Computed properties of Cd3Sb2S4Te2 (R-3m)

Cd3Sb2S4Te2 was modelled from Ca3Sb2S4Te2 (R-3m; itself a constructed crystal) by replacing Ca by Cd.

How was it computed?
We optimised the atoms and lattice with plane-wave r2SCAN+rVV10 in our DFT code, keeping the symmetry. We then ran the hybrid HSE06 (our DFT code) on the result. For comparison we relaxed it with rVV10 (our DFT code).

Computing times, on virtual CPUs of a shared AMD EPYC server
Method | k-points | One run
r2SCAN+rVV10 (our DFT code) | 7×7×7 | 69 s on 2 CPUs
rVV10 (our DFT code) | 7×7×7 | 87 s on 1 CPU
r2SCAN (VASP) | 7×7×7 | not given
HISS+SOC (our DFT code) | 4×4×4 | 3 min on 12 CPUs
HSE06 (our DFT code) | 4×4×4 | 46 s on 4 CPUs
One run is the wall time to compute the 11-atom cell from scratch, at fixed geometry with those k-points, plus any analysis of its bands, orbitals and charges, which differs between methods. Semilocal runs correct the energies, forces and stresses of HSE06 (our DFT code) for a coarse k-mesh, and a single run's time leaves them out.

Spin-orbit coupling is left out of the properties listed below, though the crystal holds Sb and Te. The formation energy's elemental references include the S8 molecule. The HSE06 k-mesh is coarse, which can put its gap about 0.05 eV off.

Where are the atoms?
The crystal is trigonal (R-3m). Its primitive cell in extended XYZ format, in Å:
11
Lattice="-1.9988 3.462 0 -1.9988 -3.462 0 1.9988 -1.154 19.3778" pbc="T T T"
S 0 0 4.488
S -1.999 -1.154 14.89
S -1.999 1.154 1.513
S 0 -2.308 17.865
Cd 0 0 0
Cd 0 0 16.36
Cd -1.999 -1.154 3.017
Sb -1.999 1.154 6.244
Sb 0 -2.308 13.133
Te 0 0 11.333
Te -1.999 -1.154 8.045

What does the calculation predict?
Property | Method and value
Band gap (eV) | r2SCAN+rVV10 gives 0.55, HSE06 gives 0.86, rVV10 gives 0.31
Formation energy (eV/atom) | r2SCAN+rVV10 gives −0.512, rVV10 gives −0.437
Volume per atom (Å³) | r2SCAN+rVV10 gives 24.38, rVV10 gives 25.49
Bulk modulus (GPa) | rVV10 gives 46
Harmonic-mean electron mass (m_e) | HSE06 gives 0.346, rVV10 gives 0.328
Harmonic-mean hole mass (m_e) | r2SCAN+rVV10 gives 0.59, HSE06 gives 0.59, rVV10 gives 0.59

In r2SCAN+rVV10 the gap is indirect; the valence edge is mainly S p and Te p.

What is known of its stability?
At 0 K, r2SCAN+rVV10 finds no imaginary vibration at the zone centre.